Relaxed structures: Fm-3m Ar(100) on Fm-3m MnS(100)

2 cells of Ar(100) on 1 of MnS(100), with [011] along [011]; the film is strained by −0.4% and −0.8% in the plane and +1.1% along its normal. The learned potential PET-MAD placed the film on the substrate, for up to three pairs of terminations. DFT then relaxed up to 6 Å on each side of the interface, with the rest of the substrate held and the rest of the film rigid, and the same atoms of each slab alone.

The interface (Ar14Mn14S14), relaxed in r2SCAN+rVV10:
42
Lattice="3.646 0 0 0 7.261 0 0 0 50.4" pbc="T T F"
S 1.822 1.75 7.481
S 1.822 5.382 7.481
Mn 3.644 3.568 7.668
Mn 3.644 7.199 7.666
Mn 1.822 1.754 10.101
Mn 1.822 5.384 10.1
S 3.646 3.567 10.185
S 0 7.198 10.182
S 1.823 1.753 12.757
Mn 0 3.568 12.757
S 1.823 5.383 12.757
Mn 0 7.199 12.757
Mn 1.823 1.768 15.329
S 0 3.584 15.329
Mn 1.823 5.399 15.329
S 0 7.214 15.329
S 1.823 1.784 17.902
Mn 0 3.599 17.902
S 1.823 5.415 17.902
Mn 0 7.23 17.902
S 0.002 3.591 20.474
S 0.002 7.221 20.474
Mn 1.825 1.767 20.566
Mn 1.825 5.396 20.565
Mn 0.003 3.626 22.964
Mn 0.003 7.256 22.964
S 1.827 1.791 23.166
S 1.826 5.422 23.165
Ar 3.358 3.626 26.462
Ar 0.346 7.256 26.51
Ar 1.854 5.356 29.31
Ar 2.122 1.72 29.352
Ar 0.26 3.562 32.094
Ar 0.26 7.192 32.094
Ar 2.083 1.746 34.712
Ar 2.083 5.377 34.712
Ar 0.26 3.562 37.33
Ar 0.26 7.192 37.33
Ar 2.065 1.739 40.137
Ar 2.065 5.37 40.137
Ar 0.201 3.555 42.891
Ar 0.201 7.186 42.891

The strained slab of Fm-3m Ar(100) alone (Ar14), relaxed in r2SCAN+rVV10:
14
Lattice="3.646 0 0 0 7.261 0 0 0 30.24" pbc="T T F"
Ar 0.192 3.552 6.974
Ar 0.188 7.189 6.973
Ar 2.046 1.738 9.736
Ar 2.049 5.375 9.723
Ar 0.267 3.564 12.47
Ar 0.267 7.195 12.47
Ar 2.09 1.749 15.088
Ar 2.09 5.379 15.088
Ar 0.267 3.564 17.706
Ar 0.267 7.195 17.706
Ar 2.073 1.742 20.513
Ar 2.073 5.372 20.513
Ar 0.209 3.558 23.267
Ar 0.209 7.188 23.267
